Relaxed structures from a DFT study of B on Ga's site in GaN (P63mc)

They can include metastable forms, forms that only their symmetry keeps from distorting, and reference structures, such as a clean host or a free molecule. Many lattices were held, and may come from another functional. Learned potentials proposed many of the starting structures, and made any amorphous part.

A supercell with the defect (1 B, 35 Ga and 36 N atoms), relaxed in r2SCAN:
72
Lattice="-7.9599 2.7574 5.1846 7.9599 -2.7574 5.1846 4.7759 8.2721 5.1846" pbc="T T T"
N -0.001 1.837 1.901
Ga -1.586 0.92 2.567
Ga 1.588 0.922 2.592
N 6.369 -1.837 4.271
N -1.59 0.919 4.502
N 4.772 0.921 4.546
N 3.184 3.674 4.549
N 1.565 0.93 4.56
N -3.186 3.648 4.558
N -0.006 3.655 4.559
Ga 4.808 -0.937 5.112
Ga 3.188 7.387 5.113
Ga -3.134 1.81 5.237
Ga -0.047 1.814 5.236
Ga 3.172 1.832 5.186
Ga 6.36 1.844 5.192
Ga -1.6 4.596 5.179
Ga 1.586 4.589 5.185
Ga 4.77 4.604 5.187
N 4.792 -0.928 7.083
N 3.134 1.824 7.146
N 6.352 1.837 7.15
N -4.75 4.561 7.147
N -1.605 4.612 7.133
N 1.558 4.56 7.145
N 4.765 4.599 7.145
N 7.961 4.59 7.132
N 0.005 7.353 7.149
N 3.193 7.359 7.086
N -2.949 1.705 7.227
N -0.235 1.71 7.228
N 6.422 7.346 7.15
B -1.59 0.925 7.779
Ga 1.514 0.906 7.779
Ga 4.754 0.9 7.773
Ga 7.962 0.92 7.774
Ga -3.14 3.622 7.781
Ga -0.056 3.631 7.781
Ga 3.171 3.667 7.782
Ga 6.365 3.682 7.781
Ga 9.582 3.741 7.78
Ga -4.767 6.427 7.779
Ga 1.604 6.425 7.773
Ga 4.787 6.447 7.773
Ga 8.041 6.418 7.78
Ga -1.606 6.456 7.778
Ga 0.019 9.199 7.775
N 1.588 0.915 9.728
N -0.006 3.686 9.732
N 3.183 3.669 9.738
N 6.362 3.683 9.737
N 9.551 3.675 9.731
N -1.595 6.441 9.733
N 1.618 6.445 9.743
N 7.963 6.429 9.727
N 4.761 6.454 9.742
N -3.171 9.2 9.731
N 0.031 9.201 9.745
Ga -0.029 1.824 10.297
Ga 3.182 1.825 10.371
Ga 1.593 4.598 10.372
Ga 4.766 4.609 10.372
Ga 7.96 4.594 10.377
Ga 0.006 7.352 10.363
Ga 3.187 7.406 10.419
Ga 6.375 7.353 10.365
Ga -1.574 10.109 10.376
N 1.609 4.627 12.333
N 4.754 4.647 12.328
N 6.378 7.35 12.319
N 3.186 7.621 12.41
Ga 4.754 6.509 12.966

A supercell with the defect (1 B, 35 Ga and 36 N atoms), relaxed in HSE06:
72
Lattice="-7.9599 2.7574 5.1846 7.9599 -2.7574 5.1846 4.7759 8.2721 5.1846" pbc="T T T"
N -0.001 1.837 1.902
Ga -1.586 0.92 2.566
Ga 1.589 0.922 2.591
N 6.369 -1.836 4.27
N -1.59 0.92 4.502
N 4.772 0.922 4.547
N 1.565 0.93 4.561
N -3.186 3.649 4.559
N -0.006 3.655 4.56
N 3.184 3.674 4.55
Ga 4.806 -0.937 5.11
Ga 3.188 7.386 5.111
Ga -3.133 1.81 5.235
Ga -0.048 1.813 5.234
Ga 3.172 1.833 5.186
Ga 6.36 1.844 5.191
Ga -1.6 4.596 5.179
Ga 1.586 4.588 5.184
Ga 4.771 4.604 5.187
N 4.792 -0.929 7.083
N 3.133 1.824 7.146
N -4.75 4.562 7.148
N -1.605 4.612 7.135
N 1.558 4.559 7.146
N 4.765 4.598 7.146
N 7.961 4.59 7.133
N 0.004 7.353 7.149
N 3.193 7.359 7.086
N -2.949 1.706 7.228
N -0.235 1.71 7.228
N 6.353 1.837 7.15
N 6.422 7.346 7.151
B -1.59 0.925 7.778
Ga 1.514 0.905 7.78
Ga 4.754 0.9 7.772
Ga 7.962 0.92 7.773
Ga -3.139 3.623 7.782
Ga -0.057 3.631 7.781
Ga 3.17 3.667 7.782
Ga 6.365 3.682 7.781
Ga 9.581 3.742 7.781
Ga -4.767 6.429 7.779
Ga 1.603 6.425 7.772
Ga 4.787 6.446 7.772
Ga 8.04 6.417 7.78
Ga -1.605 6.455 7.778
Ga 0.019 9.199 7.774
N 1.589 0.915 9.729
N -0.006 3.686 9.732
N 3.183 3.669 9.739
N 6.362 3.683 9.738
N 9.55 3.675 9.732
N -1.594 6.441 9.734
N 1.618 6.445 9.744
N 7.963 6.429 9.727
N 4.761 6.454 9.743
N -3.171 9.2 9.732
N 0.031 9.201 9.746
Ga -0.028 1.825 10.295
Ga 3.183 1.825 10.371
Ga 1.593 4.598 10.372
Ga 4.766 4.61 10.371
Ga 7.96 4.594 10.377
Ga 0.006 7.352 10.364
Ga 3.187 7.407 10.417
Ga 6.374 7.353 10.364
Ga -1.573 10.109 10.376
N 1.609 4.628 12.333
N 4.754 4.647 12.329
N 6.378 7.35 12.32
N 3.186 7.62 12.411
Ga 4.756 6.509 12.966

A supercell with the defect (1 B, 35 Ga and 36 N atoms), relaxed in PBEsol:
72
Lattice="-7.9599 2.7574 5.1846 7.9599 -2.7574 5.1846 4.7759 8.2721 5.1846" pbc="T T T"
N -0.001 1.837 1.901
Ga -1.586 0.92 2.567
Ga 1.588 0.922 2.592
N 6.369 -1.836 4.266
N -1.59 0.919 4.502
N 4.772 0.922 4.546
N 3.184 3.674 4.549
N 1.565 0.93 4.56
N -3.186 3.648 4.558
N -0.006 3.655 4.559
Ga 4.808 -0.938 5.112
Ga 3.188 7.387 5.113
Ga -3.134 1.81 5.238
Ga -0.048 1.813 5.237
Ga 3.172 1.832 5.187
Ga 6.36 1.843 5.192
Ga -1.6 4.596 5.179
Ga 1.586 4.588 5.184
Ga 4.77 4.604 5.187
N 4.792 -0.929 7.082
N 3.133 1.824 7.146
N 6.352 1.837 7.15
N -4.75 4.561 7.147
N -1.606 4.612 7.133
N 1.558 4.559 7.145
N 4.766 4.599 7.145
N 7.961 4.59 7.132
N 0.005 7.353 7.149
N 3.193 7.359 7.086
N -2.945 1.703 7.229
N -0.239 1.708 7.229
N 6.423 7.346 7.15
B -1.59 0.926 7.78
Ga 1.513 0.907 7.78
Ga 4.754 0.9 7.773
Ga 7.962 0.92 7.774
Ga -3.14 3.622 7.782
Ga -0.056 3.631 7.781
Ga 3.171 3.667 7.782
Ga 6.366 3.682 7.781
Ga 9.583 3.742 7.78
Ga -4.766 6.428 7.779
Ga 1.604 6.425 7.773
Ga 4.788 6.447 7.773
Ga 8.042 6.418 7.78
Ga -1.606 6.456 7.778
Ga 0.02 9.2 7.775
N 1.588 0.915 9.728
N -0.006 3.686 9.731
N 3.184 3.669 9.738
N 6.362 3.683 9.737
N 9.551 3.675 9.731
N -1.595 6.441 9.733
N 1.618 6.445 9.743
N 7.963 6.429 9.726
N 4.761 6.455 9.742
N -3.171 9.2 9.731
N 0.031 9.202 9.745
Ga -0.03 1.824 10.297
Ga 3.182 1.824 10.372
Ga 1.593 4.598 10.372
Ga 4.766 4.609 10.372
Ga 7.96 4.593 10.377
Ga 0.006 7.352 10.363
Ga 3.187 7.406 10.42
Ga 6.374 7.353 10.365
Ga -1.574 10.109 10.376
N 1.609 4.628 12.333
N 4.754 4.647 12.328
N 6.378 7.35 12.319
N 3.187 7.625 12.412
Ga 4.754 6.51 12.966

A supercell with the defect (1 B, 35 Ga and 36 N atoms), relaxed in RPBE:
72
Lattice="-7.9599 2.7574 5.1846 7.9599 -2.7574 5.1846 4.7759 8.2721 5.1846" pbc="T T T"
N -0.001 1.838 1.898
Ga -1.585 0.92 2.566
Ga 1.587 0.923 2.592
N 6.369 -1.836 4.259
N -1.59 0.919 4.499
N 4.771 0.921 4.546
N 3.184 3.674 4.55
N 1.563 0.932 4.561
N -3.187 3.647 4.559
N -0.006 3.653 4.56
Ga 4.81 -0.939 5.11
Ga 3.188 7.39 5.111
Ga -3.133 1.81 5.241
Ga -0.049 1.814 5.24
Ga 3.172 1.832 5.187
Ga 6.359 1.844 5.192
Ga -1.6 4.596 5.178
Ga 1.586 4.588 5.184
Ga 4.77 4.605 5.188
N 4.793 -0.929 7.079
N 3.131 1.823 7.146
N -4.749 4.559 7.148
N -1.606 4.614 7.133
N 1.557 4.557 7.145
N 4.765 4.599 7.146
N 7.961 4.589 7.131
N 3.194 7.359 7.084
N -2.939 1.7 7.231
N -0.245 1.705 7.232
N 6.351 1.837 7.151
N 6.426 7.346 7.151
N 0.006 7.352 7.15
B -1.59 0.925 7.781
Ga 1.51 0.908 7.779
Ga 4.752 0.898 7.773
Ga 7.963 0.92 7.774
Ga -3.14 3.619 7.781
Ga -0.058 3.629 7.78
Ga 3.171 3.667 7.783
Ga 6.366 3.683 7.781
Ga 9.586 3.742 7.779
Ga -4.766 6.426 7.779
Ga 1.606 6.423 7.773
Ga 4.788 6.448 7.773
Ga 8.045 6.418 7.778
Ga -1.607 6.457 7.778
Ga 0.021 9.2 7.776
N 1.588 0.915 9.728
N -0.007 3.686 9.732
N 3.184 3.668 9.739
N 6.362 3.684 9.737
N 9.551 3.674 9.731
N -1.595 6.441 9.733
N 1.621 6.445 9.743
N 7.963 6.429 9.726
N 4.76 6.456 9.742
N -3.17 9.2 9.731
N 0.033 9.203 9.746
Ga -0.032 1.823 10.295
Ga 3.181 1.824 10.372
Ga 1.593 4.597 10.373
Ga 4.766 4.61 10.371
Ga 7.96 4.593 10.378
Ga 0.006 7.351 10.362
Ga 3.187 7.407 10.423
Ga 6.375 7.353 10.364
Ga -1.573 10.109 10.376
N 1.609 4.628 12.334
N 4.753 4.65 12.328
N 6.379 7.35 12.319
N 3.187 7.632 12.415
Ga 4.752 6.512 12.965
